Relaxed structures: R-3m HgIn(01-12) on Pm-3n W(110)

2 cells of HgIn(01-12) on 1 of W(110), with [01-1-1] along [001]; the film is strained by +4.6% and −2.9% in the plane and −0.9% along its normal. The learned potential PET-MAD placed the film on the substrate, for up to three pairs of terminations. DFT then relaxed up to 6 Å on each side of the interface, with the rest of the substrate held and the rest of the film rigid, and the same atoms of each slab alone.

The interface (10 Hg, 10 In and 32 W atoms), relaxed in r2SCAN+rVV10:
52
Lattice="5.037 0 0 0 7.1235 0 0 0 40.32" pbc="T T F"
W 1.268 1.779 7.075
W 3.787 1.777 7.074
W 2.517 4.515 7.762
W 0.004 6.162 7.763
W 0 3.604 8.547
W 2.523 7.077 8.546
W 0 0.848 9.533
W 2.519 2.713 9.534
W 1.259 5.341 10.405
W 3.778 5.343 10.408
W 2.518 0.884 11.284
W 5.037 2.677 11.284
W 0 0 12.182
W 2.519 3.562 12.182
W 0 4.452 13.072
W 2.519 6.233 13.072
W 1.259 1.781 13.962
W 3.778 1.781 13.962
W 2.519 4.452 14.853
W 0 6.233 14.853
W 2.516 0.006 15.753
W 0.004 3.553 15.759
W 5.033 0.875 16.667
W 2.528 2.693 16.674
W 1.249 5.341 17.509
W 3.768 5.338 17.508
W 2.503 0.884 18.414
W 0.019 2.668 18.439
W 5.01 0.051 19.386
W 2.572 3.495 19.41
W 0.059 4.677 20.043
W 2.542 6.018 20.039
In 1.693 1.33 21.323
Hg 4.205 2.6 21.797
Hg 4.245 6.56 22.242
In 1.801 4.402 22.321
Hg 2.699 0.735 24.589
In 0.246 2.377 24.572
In 0.289 6.053 24.804
Hg 2.814 4.182 24.916
In 4.27 0.695 27.372
Hg 1.752 2.476 27.372
In 4.27 4.257 27.372
Hg 1.752 6.038 27.372
In 2.84 2.483 30.124
In 2.84 6.045 30.124
Hg 0.284 0.698 30.195
Hg 0.284 4.259 30.195
In 1.824 0.729 32.833
In 1.824 4.29 32.833
Hg 4.346 2.506 33.13
Hg 4.346 6.068 33.13

The slab of Pm-3n W(110) alone (32 W atoms), relaxed in r2SCAN+rVV10:
32
Lattice="5.037 0 0 0 7.1235 0 0 0 25.92" pbc="T T F"
W 1.268 1.779 6.528
W 3.787 1.777 6.527
W 2.517 4.515 7.215
W 0.004 6.162 7.216
W 0 3.604 8.001
W 2.523 7.077 7.999
W 0 0.848 8.986
W 2.519 2.713 8.987
W 1.259 5.341 9.858
W 3.778 5.343 9.861
W 2.518 0.884 10.737
W 5.037 2.677 10.737
W 0 0 11.635
W 2.519 3.562 11.635
W 0 4.452 12.525
W 2.519 6.233 12.525
W 1.259 1.781 13.416
W 3.778 1.781 13.416
W 2.519 4.452 14.306
W 0 6.233 14.306
W 2.519 0.004 15.202
W 0 3.558 15.202
W 0 0.881 16.124
W 2.519 2.68 16.124
W 1.26 5.343 16.952
W 3.778 5.342 16.952
W 2.519 0.874 17.893
W 0 2.688 17.893
W -0.001 0.056 18.822
W 2.519 3.506 18.821
W 0 4.747 19.45
W 2.518 5.938 19.45

The strained slab of R-3m HgIn(01-12) alone (10 Hg and 10 In atoms), relaxed in r2SCAN+rVV10:
20
Lattice="5.037 0 0 0 7.1235 0 0 0 25.6" pbc="T T F"
Hg 3.509 2.454 6.992
Hg 3.509 6.015 6.992
In 1.031 0.678 7.347
In 1.031 4.24 7.347
In 0.077 2.465 10.022
In 0.077 6.026 10.022
Hg 2.637 0.676 10.05
Hg 2.637 4.238 10.05
In 3.73 0.698 12.796
Hg 1.212 2.479 12.796
In 3.73 4.26 12.796
Hg 1.212 6.04 12.796
In 2.3 2.485 15.549
In 2.3 6.047 15.549
Hg 4.781 0.7 15.619
Hg 4.781 4.262 15.619
In 1.283 0.731 18.257
In 1.283 4.293 18.257
Hg 3.806 2.509 18.555
Hg 3.806 6.07 18.555

The interface (10 Hg, 10 In and 32 W atoms), relaxed in r2SCAN+rVV10:
52
Lattice="5.037 0 0 0 7.1235 0 0 0 40.32" pbc="T T F"
W 0.009 6.944 6.757
W 2.532 6.503 7.436
W 0.01 4.253 7.62
W 1.265 1.752 8.455
W 3.783 1.754 8.456
W 2.521 4.447 9.037
W 0.005 6.198 9.161
W 0.002 3.551 10.134
W 2.521 7.099 10.106
W 5.035 0.864 10.998
W 2.517 2.703 10.978
W 1.261 5.332 11.846
W 3.777 5.334 11.848
W 2.519 0.89 12.752
W 0 2.671 12.752
W 0 0 13.642
W 2.519 3.562 13.642
W 0 4.452 14.532
W 2.519 6.233 14.532
W 1.254 1.772 15.439
W 3.776 1.772 15.44
W 2.514 4.457 16.318
W 5.035 6.24 16.323
W 5.033 3.571 17.2
W 2.514 7.121 17.223
W 5.031 0.898 18.125
W 2.512 2.649 18.095
W 1.262 5.313 18.938
W 3.773 5.316 18.938
W 5.026 2.807 19.831
W 2.52 0.874 19.904
W 2.503 3.353 20.691
In 0.006 0.062 20.947
Hg 2.517 5.848 21.944
In 5.026 4.108 22.326
Hg 2.542 1.521 22.808
In 3.021 6.506 24.844
In 2.996 3.207 25.02
Hg 0.479 4.893 25.04
Hg 0.328 1.224 25.061
In 1.573 1.117 27.736
Hg 4.092 2.898 27.736
In 1.573 4.679 27.736
Hg 4.092 6.46 27.736
In 0.143 2.905 30.488
In 0.143 6.466 30.488
Hg 2.624 1.119 30.559
Hg 2.624 4.681 30.559
In 4.164 1.151 33.197
In 4.164 4.712 33.197
Hg 1.649 2.928 33.495
Hg 1.649 6.49 33.495

The slab of Pm-3n W(110) alone (32 W atoms), relaxed in r2SCAN+rVV10:
32
Lattice="5.037 0 0 0 7.1235 0 0 0 26.88" pbc="T T F"
W 0.009 6.944 6.557
W 2.532 6.503 7.235
W 0.01 4.253 7.419
W 1.265 1.752 8.255
W 3.783 1.754 8.255
W 2.521 4.447 8.837
W 0.005 6.198 8.96
W 0.002 3.551 9.933
W 2.521 7.099 9.905
W 5.035 0.864 10.797
W 2.517 2.703 10.777
W 1.261 5.332 11.645
W 3.777 5.334 11.647
W 2.519 0.89 12.551
W 0 2.671 12.551
W 0 0 13.442
W 2.519 3.562 13.442
W 0 4.452 14.332
W 2.519 6.233 14.332
W 1.256 1.764 15.232
W 3.788 1.767 15.231
W 2.521 4.428 16.114
W 5.035 6.257 16.138
W 0.003 3.555 16.998
W 2.524 7.117 16.965
W 2.531 2.622 17.957
W 0.019 0.865 18.071
W 1.289 5.327 18.669
W 3.78 5.34 18.696
W 2.672 0.702 19.5
W 0.023 2.957 19.63
W 2.554 3.42 20.376
